Relaxed structures from a DFT study of these cases:
- a 2-atom Au cluster on TiN(111), with a full layer of NH in the places of the next N
- a single Au adatom on TiN(111), with a full layer of NH in the places of the next N
- a 3-atom Au cluster on TiN(111), with a full layer of NH in the places of the next N
- a 4-atom Au cluster on TiN(111), with a full layer of NH in the places of the next N
- a 5-atom Au cluster on TiN(111), with a full layer of NH in the places of the next N
- a 6-atom Au cluster on TiN(111), with a full layer of NH in the places of the next N

They can include metastable forms and reference structures, such as a clean host or a free molecule. Learned potentials proposed many of the starting structures, and made any amorphous part.

A slab (Au4H12N48O12Ti48), relaxed in r2SCAN+rVV10 with the first 48 atoms held:
124
Lattice="10.3475 0 0 -5.1737 8.9612 0 0 0 28.9" pbc="T T F"
O 1.725 0 2
O 6.898 0 2
O -0.862 1.494 2
O 4.311 1.494 2
O 1.725 2.987 2
O 6.898 2.987 2
O -0.862 4.481 2
O 4.311 4.481 2
O -3.449 5.974 2
O 1.725 5.974 2
O -0.862 7.468 2
O 4.311 7.468 2
Ti 3.449 0 2.95
Ti 8.623 0 2.95
Ti 0.862 1.494 2.95
Ti 6.036 1.494 2.95
Ti -1.725 2.987 2.95
Ti 3.449 2.987 2.95
Ti 0.862 4.481 2.95
Ti 6.036 4.481 2.95
Ti -1.725 5.974 2.95
Ti 3.449 5.974 2.95
Ti -4.312 7.468 2.95
Ti 0.862 7.468 2.95
N 0 0 4.17
N 5.174 0 4.17
N 2.587 1.494 4.17
N 7.761 1.494 4.17
N 0 2.987 4.17
N 5.174 2.987 4.17
N -2.587 4.481 4.17
N 2.587 4.481 4.17
N 0 5.974 4.17
N 5.174 5.974 4.17
N -2.587 7.468 4.17
N 2.587 7.468 4.17
Ti 1.725 0 5.389
Ti 6.898 0 5.389
Ti -0.862 1.494 5.389
Ti 4.311 1.494 5.389
Ti 1.725 2.987 5.389
Ti 6.898 2.987 5.389
Ti -0.862 4.481 5.389
Ti 4.311 4.481 5.389
Ti -3.449 5.974 5.389
Ti 1.725 5.974 5.389
Ti -0.862 7.468 5.389
Ti 4.311 7.468 5.389
N 8.622 0 6.603
N 0.862 1.494 6.603
N 6.034 1.491 6.604
N -1.727 2.989 6.604
N 3.45 2.988 6.603
N 0.862 4.483 6.605
N 6.037 4.481 6.607
N -1.724 5.973 6.61
N 3.452 5.974 6.604
N -4.309 7.466 6.605
N 0.861 7.467 6.607
N -1.724 8.959 6.606
Ti 2.588 1.492 7.802
Ti 7.756 1.495 7.808
Ti -0.005 2.993 7.808
Ti 5.176 2.981 7.806
Ti -2.587 4.479 7.823
Ti 2.588 4.485 7.81
Ti 0.002 5.974 7.824
Ti 5.179 5.976 7.817
Ti -2.586 7.466 7.824
Ti 2.59 7.461 7.806
Ti -5.172 8.958 7.801
Ti -0.002 8.957 7.819
N 6.894 0.005 9.032
N -0.864 1.496 9.023
N 4.316 1.49 9.04
N 1.724 2.99 9.024
N 6.899 2.985 9.048
N 4.31 4.486 9.031
N 1.725 5.973 9.049
N 4.313 7.463 9.039
N -3.445 8.955 9.039
N -0.861 4.478 9.054
N -3.451 5.976 9.053
N -0.863 7.471 9.055
Ti 3.454 0.014 10.319
Ti 8.627 0.002 10.258
Ti 0.87 1.482 10.254
Ti 6.043 1.522 10.322
Ti -1.715 2.982 10.317
Ti 3.448 2.984 10.265
Ti 0.863 4.468 10.314
Ti 6.025 4.482 10.291
Ti -1.727 5.978 10.3
Ti 3.424 5.983 10.316
Ti 0.869 7.476 10.297
Ti 6.02 7.471 10.319
N -0.002 0.003 11.309
N 2.583 1.496 11.31
N 7.771 1.488 11.33
N 0.01 2.97 11.329
N 5.165 2.997 11.326
N -2.587 4.482 11.342
N 2.588 4.469 11.329
N -0.001 5.975 11.343
N 2.585 7.479 11.326
N 5.186 0.004 11.354
N 5.164 5.966 11.352
N -2.589 7.471 11.352
H -0.049 0.169 12.345
H 2.466 1.631 12.348
H 5.262 0.05 12.372
H 7.805 1.314 12.359
H 0.091 2.821 12.354
H 4.98 3.09 12.367
H 2.712 4.369 12.357
H 7.738 4.425 12.358
H 5.08 5.908 12.37
H 0.056 5.96 12.358
H -2.619 7.518 12.368
H 2.633 7.687 12.363
Au -0.34 1.197 14.232
Au 1.873 2.485 14.234
Au 4.107 3.807 14.207
Au 2.597 8.842 14.206

A slab (Au4H12N48O12Ti48), relaxed in r2SCAN+rVV10 with the first 48 atoms held:
124
Lattice="10.3475 0 0 -5.1737 8.9612 0 0 0 28.9" pbc="T T F"
O 1.725 0 2
O 6.898 0 2
O -0.862 1.494 2
O 4.311 1.494 2
O 1.725 2.987 2
O 6.898 2.987 2
O -0.862 4.481 2
O 4.311 4.481 2
O -3.449 5.974 2
O 1.725 5.974 2
O -0.862 7.468 2
O 4.311 7.468 2
Ti 3.449 0 2.95
Ti 8.623 0 2.95
Ti 0.862 1.494 2.95
Ti 6.036 1.494 2.95
Ti -1.725 2.987 2.95
Ti 3.449 2.987 2.95
Ti 0.862 4.481 2.95
Ti 6.036 4.481 2.95
Ti -1.725 5.974 2.95
Ti 3.449 5.974 2.95
Ti -4.312 7.468 2.95
Ti 0.862 7.468 2.95
N 0 0 4.17
N 5.174 0 4.17
N 2.587 1.494 4.17
N 7.761 1.494 4.17
N 0 2.987 4.17
N 5.174 2.987 4.17
N -2.587 4.481 4.17
N 2.587 4.481 4.17
N 0 5.974 4.17
N 5.174 5.974 4.17
N -2.587 7.468 4.17
N 2.587 7.468 4.17
Ti 1.725 0 5.389
Ti 6.898 0 5.389
Ti -0.862 1.494 5.389
Ti 4.311 1.494 5.389
Ti 1.725 2.987 5.389
Ti 6.898 2.987 5.389
Ti -0.862 4.481 5.389
Ti 4.311 4.481 5.389
Ti -3.449 5.974 5.389
Ti 1.725 5.974 5.389
Ti -0.862 7.468 5.389
Ti 4.311 7.468 5.389
N 8.619 0.002 6.607
N 0.859 1.494 6.602
N 6.035 1.495 6.603
N -1.727 2.991 6.606
N 3.447 2.986 6.605
N 0.866 4.482 6.609
N 6.035 4.483 6.607
N -1.721 5.973 6.606
N 3.451 5.975 6.61
N 0.868 7.466 6.609
N 6.034 7.467 6.607
N -1.725 8.958 6.602
Ti 10.341 0.003 7.819
Ti 2.577 1.485 7.812
Ti 7.752 1.5 7.822
Ti -0.003 2.984 7.814
Ti 5.172 2.99 7.82
Ti -2.587 4.49 7.83
Ti 2.597 4.486 7.83
Ti 0.001 5.975 7.824
Ti 5.173 5.976 7.834
Ti -2.583 7.461 7.819
Ti 2.597 7.464 7.838
Ti 0.002 8.96 7.81
N 1.72 0.002 9.035
N 6.897 0 9.044
N -0.862 1.497 9.047
N 4.311 1.491 9.028
N 1.72 2.985 9.034
N 6.9 2.985 9.041
N -0.865 4.484 9.047
N -3.448 5.973 9.049
N -0.861 7.465 9.046
N 4.312 4.49 9.059
N 1.75 5.979 9.066
N 4.306 7.463 9.058
Ti -4.31 7.51 10.22
Ti 3.45 0.002 10.255
Ti 8.632 0.008 10.281
Ti 0.869 1.502 10.299
Ti 6.034 1.489 10.282
Ti -1.724 2.99 10.28
Ti 3.451 2.978 10.259
Ti 6.032 4.439 10.257
Ti 0.855 4.488 10.266
Ti -1.737 5.979 10.304
Ti 3.456 5.976 10.349
Ti 0.857 7.477 10.291
N 0.004 0.01 11.342
N 5.167 0.004 11.337
N 2.587 1.493 11.328
N 7.76 1.498 11.344
N 0.001 2.993 11.344
N 5.167 2.965 11.333
N 2.558 4.448 11.325
N -0.002 5.976 11.348
N 7.756 4.48 11.351
N -2.599 7.47 11.351
N 2.575 7.492 11.355
N 5.238 5.959 11.48
H 6.1 6.197 11.99
H 2.704 1.483 12.349
H 2.485 4.285 12.331
H 5.091 0.128 12.355
H 7.724 1.489 12.359
H 0.017 2.983 12.359
H 5.088 2.957 12.353
H 7.735 4.43 12.366
H 0.046 5.969 12.363
H 2.538 7.533 12.372
H -2.537 7.622 12.357
H 5.197 8.917 12.357
Au 4.215 5.737 13.292
Au 4.007 0.932 14.355
Au 3.59 3.413 14.59
Au 2.78 5.755 15.41

A slab (Au4H12N48O12Ti48), relaxed in r2SCAN+rVV10 with the first 48 atoms held:
124
Lattice="10.3475 0 0 -5.1737 8.9612 0 0 0 28.9" pbc="T T F"
O 1.725 0 2
O 6.898 0 2
O -0.862 1.494 2
O 4.311 1.494 2
O 1.725 2.987 2
O 6.898 2.987 2
O -0.862 4.481 2
O 4.311 4.481 2
O -3.449 5.974 2
O 1.725 5.974 2
O -0.862 7.468 2
O 4.311 7.468 2
Ti 3.449 0 2.95
Ti 8.623 0 2.95
Ti 0.862 1.494 2.95
Ti 6.036 1.494 2.95
Ti -1.725 2.987 2.95
Ti 3.449 2.987 2.95
Ti 0.862 4.481 2.95
Ti 6.036 4.481 2.95
Ti -1.725 5.974 2.95
Ti 3.449 5.974 2.95
Ti -4.312 7.468 2.95
Ti 0.862 7.468 2.95
N 0 0 4.17
N 5.174 0 4.17
N 2.587 1.494 4.17
N 7.761 1.494 4.17
N 0 2.987 4.17
N 5.174 2.987 4.17
N -2.587 4.481 4.17
N 2.587 4.481 4.17
N 0 5.974 4.17
N 5.174 5.974 4.17
N -2.587 7.468 4.17
N 2.587 7.468 4.17
Ti 1.725 0 5.389
Ti 6.898 0 5.389
Ti -0.862 1.494 5.389
Ti 4.311 1.494 5.389
Ti 1.725 2.987 5.389
Ti 6.898 2.987 5.389
Ti -0.862 4.481 5.389
Ti 4.311 4.481 5.389
Ti -3.449 5.974 5.389
Ti 1.725 5.974 5.389
Ti -0.862 7.468 5.389
Ti 4.311 7.468 5.389
N 8.62 0.003 6.606
N 0.86 1.493 6.604
N 6.035 1.496 6.604
N -1.726 2.99 6.605
N 3.447 2.985 6.608
N 0.867 4.48 6.606
N 6.033 4.481 6.607
N -1.723 5.973 6.601
N 3.45 5.973 6.607
N 0.868 7.467 6.605
N 6.032 7.466 6.606
N -1.726 8.96 6.602
Ti 5.173 0.003 7.807
Ti 10.341 0.003 7.82
Ti 2.578 1.482 7.822
Ti 7.754 1.5 7.821
Ti 0.001 2.985 7.816
Ti 5.172 2.987 7.827
Ti -2.586 4.49 7.822
Ti 2.596 4.484 7.833
Ti -0.003 5.973 7.81
Ti 5.167 5.972 7.832
Ti -2.588 7.46 7.814
Ti 2.597 7.464 7.827
N 1.721 0.003 9.039
N 6.897 0.004 9.037
N -0.863 1.496 9.047
N 4.31 1.491 9.043
N 1.72 2.985 9.043
N 6.897 2.982 9.044
N -0.864 4.481 9.042
N 6.898 5.973 9.043
N -0.866 7.465 9.031
N 4.309 4.488 9.063
N 1.75 5.974 9.053
N 4.307 7.464 9.056
Ti -4.304 7.513 10.22
Ti 8.627 0.002 10.278
Ti 0.857 1.505 10.302
Ti 6.025 1.479 10.302
Ti 3.445 2.988 10.275
Ti 8.612 2.986 10.277
Ti 6.035 4.444 10.251
Ti 0.85 4.491 10.271
Ti -1.729 5.973 10.286
Ti 3.465 5.984 10.348
Ti 0.862 7.464 10.251
Ti -1.721 8.96 10.268
N 0.001 0.008 11.342
N 2.584 1.49 11.344
N 7.755 1.492 11.346
N -0.006 2.993 11.345
N 5.169 2.971 11.342
N 2.562 4.46 11.339
N 7.755 4.482 11.346
N -0.004 5.976 11.324
N 2.57 7.489 11.341
N -0.006 8.952 11.328
N -2.59 7.463 11.35
N 5.231 5.961 11.473
H 6.09 6.213 11.983
H 0.012 6.09 12.345
H 2.631 1.467 12.359
H 7.749 1.47 12.361
H -0.017 3.03 12.36
H 5.153 3.027 12.357
H 2.447 4.411 12.35
H -2.576 4.471 12.362
H -2.472 7.52 12.362
H 2.452 7.521 12.358
H 0.015 8.823 12.352
H 5.164 8.89 12.356
Au 4.265 5.776 13.334
Au -0.279 7.631 14.312
Au 1.928 6.426 14.6
Au 3.848 5.127 15.775

A slab (Au4H12N48O12Ti48), relaxed in RPBE with the first 48 atoms held:
124
Lattice="10.3475 0 0 -5.1737 8.9612 0 0 0 28.9" pbc="T T F"
O 1.725 0 2
O 6.898 0 2
O -0.862 1.494 2
O 4.311 1.494 2
O 1.725 2.987 2
O 6.898 2.987 2
O -0.862 4.481 2
O 4.311 4.481 2
O -3.449 5.974 2
O 1.725 5.974 2
O -0.862 7.468 2
O 4.311 7.468 2
Ti 3.449 0 2.95
Ti 8.623 0 2.95
Ti 0.862 1.494 2.95
Ti 6.036 1.494 2.95
Ti -1.725 2.987 2.95
Ti 3.449 2.987 2.95
Ti 0.862 4.481 2.95
Ti 6.036 4.481 2.95
Ti -1.725 5.974 2.95
Ti 3.449 5.974 2.95
Ti -4.312 7.468 2.95
Ti 0.862 7.468 2.95
N 0 0 4.17
N 5.174 0 4.17
N 2.587 1.494 4.17
N 7.761 1.494 4.17
N 0 2.987 4.17
N 5.174 2.987 4.17
N -2.587 4.481 4.17
N 2.587 4.481 4.17
N 0 5.974 4.17
N 5.174 5.974 4.17
N -2.587 7.468 4.17
N 2.587 7.468 4.17
Ti 1.725 0 5.389
Ti 6.898 0 5.389
Ti -0.862 1.494 5.389
Ti 4.311 1.494 5.389
Ti 1.725 2.987 5.389
Ti 6.898 2.987 5.389
Ti -0.862 4.481 5.389
Ti 4.311 4.481 5.389
Ti -3.449 5.974 5.389
Ti 1.725 5.974 5.389
Ti -0.862 7.468 5.389
Ti 4.311 7.468 5.389
N 3.448 0 6.64
N 8.624 0 6.637
N 0.863 1.493 6.639
N 6.035 1.494 6.638
N -1.725 2.988 6.637
N 3.449 2.986 6.641
N 0.863 4.48 6.637
N 6.035 4.481 6.64
N -1.725 5.975 6.638
N 3.45 5.973 6.639
N -4.311 7.467 6.641
N 0.862 7.468 6.636
Ti 5.173 0 7.875
Ti 2.585 1.49 7.882
Ti 7.762 1.495 7.87
Ti 0.002 2.987 7.872
Ti 5.173 2.984 7.881
Ti -2.587 4.481 7.874
Ti 2.587 4.48 7.878
Ti 0 5.976 7.87
Ti 5.172 5.972 7.882
Ti -2.588 7.465 7.881
Ti 2.588 7.468 7.871
Ti -5.174 8.96 7.877
N 1.725 0 9.126
N 6.898 0 9.112
N -0.861 1.492 9.114
N 4.312 1.494 9.125
N 1.725 2.986 9.122
N 6.897 2.987 9.118
N -0.863 4.481 9.111
N 4.312 4.481 9.126
N -3.449 5.974 9.124
N 1.726 5.973 9.114
N -0.864 7.468 9.118
N 4.312 7.467 9.122
Ti 3.459 0.005 10.39
Ti 0.859 1.5 10.389
Ti 6.04 1.488 10.385
Ti 3.452 2.997 10.389
Ti 8.617 2.978 10.366
Ti 0.854 4.477 10.373
Ti 6.044 4.487 10.389
Ti -1.719 5.971 10.381
Ti 3.447 5.981 10.389
Ti -4.306 7.479 10.389
Ti 0.859 7.457 10.363
Ti 3.442 8.957 10.368
N -0.002 0.003 11.466
N 2.588 1.498 11.468
N 7.759 1.489 11.455
N -0.004 2.987 11.46
N 5.177 2.989 11.467
N -2.584 4.478 11.461
N 2.584 4.483 11.466
N -0.002 5.969 11.455
N 5.176 5.977 11.469
N -2.584 7.47 11.468
N 2.583 7.466 11.459
N 0.003 8.959 11.463
H 10.283 0.031 12.486
H 2.58 1.499 12.489
H 7.797 1.472 12.486
H -0.084 3.034 12.484
H 5.207 2.968 12.488
H -2.504 4.427 12.484
H 2.521 4.511 12.486
H 0.036 5.955 12.487
H 5.168 5.98 12.489
H -2.55 7.447 12.488
H 2.508 7.515 12.482
H 0.089 8.898 12.486
Au -1.365 3.711 14.969
Au 0.468 5.634 15.048
Au 1.259 8.172 14.978
Au 8.237 1.159 15.051

A slab (Au4H12N48O12Ti48), relaxed in PBEsol with the first 48 atoms held:
124
Lattice="10.3475 0 0 -5.1737 8.9612 0 0 0 28.9" pbc="T T F"
O 1.725 0 2
O 6.898 0 2
O -0.862 1.494 2
O 4.311 1.494 2
O 1.725 2.987 2
O 6.898 2.987 2
O -0.862 4.481 2
O 4.311 4.481 2
O -3.449 5.974 2
O 1.725 5.974 2
O -0.862 7.468 2
O 4.311 7.468 2
Ti 3.449 0 2.95
Ti 8.623 0 2.95
Ti 0.862 1.494 2.95
Ti 6.036 1.494 2.95
Ti -1.725 2.987 2.95
Ti 3.449 2.987 2.95
Ti 0.862 4.481 2.95
Ti 6.036 4.481 2.95
Ti -1.725 5.974 2.95
Ti 3.449 5.974 2.95
Ti -4.312 7.468 2.95
Ti 0.862 7.468 2.95
N 0 0 4.17
N 5.174 0 4.17
N 2.587 1.494 4.17
N 7.761 1.494 4.17
N 0 2.987 4.17
N 5.174 2.987 4.17
N -2.587 4.481 4.17
N 2.587 4.481 4.17
N 0 5.974 4.17
N 5.174 5.974 4.17
N -2.587 7.468 4.17
N 2.587 7.468 4.17
Ti 1.725 0 5.389
Ti 6.898 0 5.389
Ti -0.862 1.494 5.389
Ti 4.311 1.494 5.389
Ti 1.725 2.987 5.389
Ti 6.898 2.987 5.389
Ti -0.862 4.481 5.389
Ti 4.311 4.481 5.389
Ti -3.449 5.974 5.389
Ti 1.725 5.974 5.389
Ti -0.862 7.468 5.389
Ti 4.311 7.468 5.389
N 3.447 0.002 6.59
N 8.624 0.001 6.588
N 0.864 1.494 6.592
N 6.035 1.496 6.589
N -1.722 2.987 6.589
N 3.45 2.986 6.595
N 0.865 4.479 6.59
N 6.035 4.48 6.592
N -1.726 5.974 6.588
N 3.45 5.971 6.59
N 0.862 7.468 6.588
N 6.035 7.465 6.589
Ti 5.17 0.007 7.784
Ti 2.586 1.491 7.8
Ti 7.761 1.499 7.785
Ti 0.005 2.988 7.794
Ti 5.176 2.986 7.799
Ti -2.583 4.475 7.782
Ti 2.588 4.479 7.799
Ti 0.001 5.971 7.778
Ti 5.17 5.971 7.794
Ti -2.592 7.47 7.786
Ti 2.589 7.465 7.778
Ti -5.17 8.955 7.783
N 6.897 0.003 8.988
N -0.865 1.5 8.996
N 4.314 1.49 9.021
N 1.721 2.99 9.02
N 6.899 2.985 9.015
N -0.861 4.475 9.005
N 4.311 4.485 9.019
N 1.729 5.967 9.004
N 6.894 5.98 8.996
N -0.864 7.47 8.989
N 4.316 7.464 9.006
N -3.448 8.96 9.016
Ti 0.851 1.493 10.247
Ti 6.043 4.491 10.246
Ti -1.72 5.975 10.213
Ti 0.869 7.455 10.204
Ti 3.445 8.958 10.212
Ti 6.038 1.48 10.271
Ti 3.447 2.991 10.252
Ti 8.594 2.997 10.271
Ti 0.846 4.486 10.273
Ti 3.454 5.992 10.274
Ti -4.305 7.498 10.272
Ti -1.713 8.953 10.27
N 10.338 0.012 11.284
N 2.587 1.497 11.296
N 7.762 1.481 11.286
N -0.01 2.978 11.307
N 5.172 2.989 11.296
N -2.592 4.495 11.282
N 2.586 4.484 11.306
N -0.001 5.979 11.265
N 5.188 5.978 11.307
N -2.576 7.46 11.287
N 2.584 7.471 11.265
N 0.011 8.942 11.288
H 10.118 0.1 12.331
H 2.57 1.436 12.319
H 7.917 1.358 12.327
H -0.102 2.919 12.333
H 5.234 2.974 12.319
H 2.556 4.534 12.33
H -2.563 4.724 12.333
H 5.291 6.024 12.333
H -0.061 6.168 12.316
H -2.544 7.268 12.327
H 2.446 7.615 12.316
H 0.112 8.773 12.323
Au 9.156 0.77 14.137
Au -2.682 5.838 14.141
Au -0.425 7.097 14.166
Au 1.778 8.38 14.167

A slab (Au4H12N48O12Ti48), relaxed in RPBE with the first 48 atoms held:
124
Lattice="10.3475 0 0 -5.1737 8.9612 0 0 0 28.9" pbc="T T F"
O 1.725 0 2
O 6.898 0 2
O -0.862 1.494 2
O 4.311 1.494 2
O 1.725 2.987 2
O 6.898 2.987 2
O -0.862 4.481 2
O 4.311 4.481 2
O -3.449 5.974 2
O 1.725 5.974 2
O -0.862 7.468 2
O 4.311 7.468 2
Ti 3.449 0 2.95
Ti 8.623 0 2.95
Ti 0.862 1.494 2.95
Ti 6.036 1.494 2.95
Ti -1.725 2.987 2.95
Ti 3.449 2.987 2.95
Ti 0.862 4.481 2.95
Ti 6.036 4.481 2.95
Ti -1.725 5.974 2.95
Ti 3.449 5.974 2.95
Ti -4.312 7.468 2.95
Ti 0.862 7.468 2.95
N 0 0 4.17
N 5.174 0 4.17
N 2.587 1.494 4.17
N 7.761 1.494 4.17
N 0 2.987 4.17
N 5.174 2.987 4.17
N -2.587 4.481 4.17
N 2.587 4.481 4.17
N 0 5.974 4.17
N 5.174 5.974 4.17
N -2.587 7.468 4.17
N 2.587 7.468 4.17
Ti 1.725 0 5.389
Ti 6.898 0 5.389
Ti -0.862 1.494 5.389
Ti 4.311 1.494 5.389
Ti 1.725 2.987 5.389
Ti 6.898 2.987 5.389
Ti -0.862 4.481 5.389
Ti 4.311 4.481 5.389
Ti -3.449 5.974 5.389
Ti 1.725 5.974 5.389
Ti -0.862 7.468 5.389
Ti 4.311 7.468 5.389
N 8.619 0.002 6.64
N 0.86 1.495 6.636
N 6.034 1.494 6.637
N -1.727 2.99 6.64
N 3.447 2.985 6.64
N 0.866 4.482 6.643
N 6.034 4.481 6.64
N -1.721 5.973 6.638
N 3.451 5.974 6.643
N 0.867 7.466 6.643
N 6.034 7.467 6.639
N -1.725 8.958 6.636
Ti 10.341 0.003 7.874
Ti 2.577 1.484 7.876
Ti 7.75 1.499 7.881
Ti -0.001 2.986 7.875
Ti 5.172 2.988 7.878
Ti -2.589 4.489 7.887
Ti 2.596 4.486 7.889
Ti -0.001 5.974 7.88
Ti 5.174 5.975 7.887
Ti -2.585 7.459 7.874
Ti 2.596 7.463 7.895
Ti 0.001 8.96 7.872
N 1.718 0 9.11
N -0.863 1.497 9.12
N 4.31 1.49 9.11
N 1.721 2.987 9.115
N 6.897 2.985 9.12
N -0.863 4.484 9.122
N 4.312 4.489 9.133
N 1.748 5.978 9.14
N 6.896 5.972 9.123
N -0.862 7.464 9.12
N 4.306 7.464 9.128
N 1.722 8.96 9.121
Ti -4.311 7.514 10.306
Ti 8.63 0.011 10.371
Ti 0.866 1.503 10.393
Ti 6.03 1.487 10.382
Ti -1.726 2.992 10.373
Ti 3.446 2.976 10.359
Ti 6.03 4.44 10.356
Ti 0.862 4.487 10.371
Ti -1.738 5.976 10.387
Ti 3.474 5.979 10.446
Ti 0.862 7.473 10.384
Ti -1.727 8.96 10.354
N 0.002 0.01 11.459
N 2.585 1.49 11.455
N 7.761 1.497 11.464
N -0.001 2.994 11.466
N 5.167 2.96 11.457
N 2.571 4.463 11.454
N 7.757 4.481 11.47
N -0.004 5.976 11.466
N -2.605 7.463 11.471
N 2.579 7.485 11.47
N -0.009 8.958 11.467
N 5.2 5.939 11.641
H 6.101 6.256 12.05
H 5.104 0.053 12.487
H 2.657 1.48 12.484
H 7.748 1.495 12.485
H 0.019 2.985 12.487
H 5.103 2.998 12.478
H 2.578 4.387 12.476
H 7.74 4.449 12.491
H -0.001 5.973 12.487
H 2.595 7.502 12.491
H -2.547 7.588 12.484
H 5.199 8.915 12.479
Au 4.492 5.76 13.662
Au 3.363 1.071 15.014
Au 3.686 3.614 15.262
Au 3.821 6.109 16.169

A slab (Au4H12N48O12Ti48), relaxed in PBEsol with the first 48 atoms held:
124
Lattice="10.3475 0 0 -5.1737 8.9612 0 0 0 28.9" pbc="T T F"
O 1.725 0 2
O 6.898 0 2
O -0.862 1.494 2
O 4.311 1.494 2
O 1.725 2.987 2
O 6.898 2.987 2
O -0.862 4.481 2
O 4.311 4.481 2
O -3.449 5.974 2
O 1.725 5.974 2
O -0.862 7.468 2
O 4.311 7.468 2
Ti 3.449 0 2.95
Ti 8.623 0 2.95
Ti 0.862 1.494 2.95
Ti 6.036 1.494 2.95
Ti -1.725 2.987 2.95
Ti 3.449 2.987 2.95
Ti 0.862 4.481 2.95
Ti 6.036 4.481 2.95
Ti -1.725 5.974 2.95
Ti 3.449 5.974 2.95
Ti -4.312 7.468 2.95
Ti 0.862 7.468 2.95
N 0 0 4.17
N 5.174 0 4.17
N 2.587 1.494 4.17
N 7.761 1.494 4.17
N 0 2.987 4.17
N 5.174 2.987 4.17
N -2.587 4.481 4.17
N 2.587 4.481 4.17
N 0 5.974 4.17
N 5.174 5.974 4.17
N -2.587 7.468 4.17
N 2.587 7.468 4.17
Ti 1.725 0 5.389
Ti 6.898 0 5.389
Ti -0.862 1.494 5.389
Ti 4.311 1.494 5.389
Ti 1.725 2.987 5.389
Ti 6.898 2.987 5.389
Ti -0.862 4.481 5.389
Ti 4.311 4.481 5.389
Ti -3.449 5.974 5.389
Ti 1.725 5.974 5.389
Ti -0.862 7.468 5.389
Ti 4.311 7.468 5.389
N 8.619 0.001 6.594
N 0.859 1.495 6.588
N 6.035 1.493 6.589
N -1.727 2.989 6.592
N 3.446 2.987 6.591
N 0.865 4.482 6.595
N 6.035 4.482 6.593
N -1.72 5.973 6.592
N 3.45 5.975 6.596
N 0.868 7.465 6.595
N 6.034 7.467 6.592
N -1.725 8.959 6.588
Ti 10.34 0.006 7.795
Ti 2.576 1.486 7.791
Ti 7.751 1.498 7.802
Ti -0.002 2.986 7.795
Ti 5.171 2.987 7.795
Ti -2.587 4.488 7.806
Ti 2.595 4.485 7.809
Ti 0.001 5.975 7.804
Ti 5.172 5.976 7.809
Ti -2.584 7.462 7.795
Ti 2.594 7.463 7.817
Ti 0.002 8.958 7.79
N 1.719 0.004 9
N -0.861 1.497 9.014
N 4.31 1.49 8.994
N 1.719 2.986 9.005
N 6.899 2.983 9.008
N -0.864 4.483 9.015
N 4.311 4.489 9.023
N 1.749 5.98 9.038
N 6.896 5.973 9.014
N -0.86 7.464 9.013
N 4.305 7.464 9.022
N 1.722 8.959 9.015
Ti 3.448 0.002 10.204
Ti 8.631 0.009 10.235
Ti 6.031 1.489 10.237
Ti -1.722 2.988 10.233
Ti 3.449 2.976 10.21
Ti 6.032 4.429 10.206
Ti 0.857 4.489 10.228
Ti -1.74 5.977 10.25
Ti -4.311 7.515 10.17
Ti 0.873 1.502 10.256
Ti 3.459 5.973 10.307
Ti 0.854 7.481 10.255
N 0.004 0.01 11.297
N 5.16 0.004 11.3
N 2.589 1.49 11.287
N 7.761 1.498 11.298
N -0.001 2.994 11.302
N 5.166 2.962 11.291
N 2.563 4.451 11.291
N 7.753 4.48 11.303
N -0.008 5.976 11.301
N -2.607 7.462 11.306
N 2.579 7.489 11.313
N 5.235 5.96 11.43
H 6.15 6.191 11.881
H 5.047 0.172 12.325
H 2.746 1.473 12.319
H 7.719 1.491 12.321
H 0.023 2.982 12.325
H 5.061 2.973 12.322
H 2.55 4.299 12.315
H 7.73 4.429 12.326
H 0.007 5.975 12.325
H 2.578 7.499 12.341
H -2.537 7.633 12.316
H 5.199 8.9 12.319
Au 4.289 5.745 13.249
Au 3.97 0.95 14.266
Au 3.739 3.441 14.574
Au 3.219 5.783 15.569
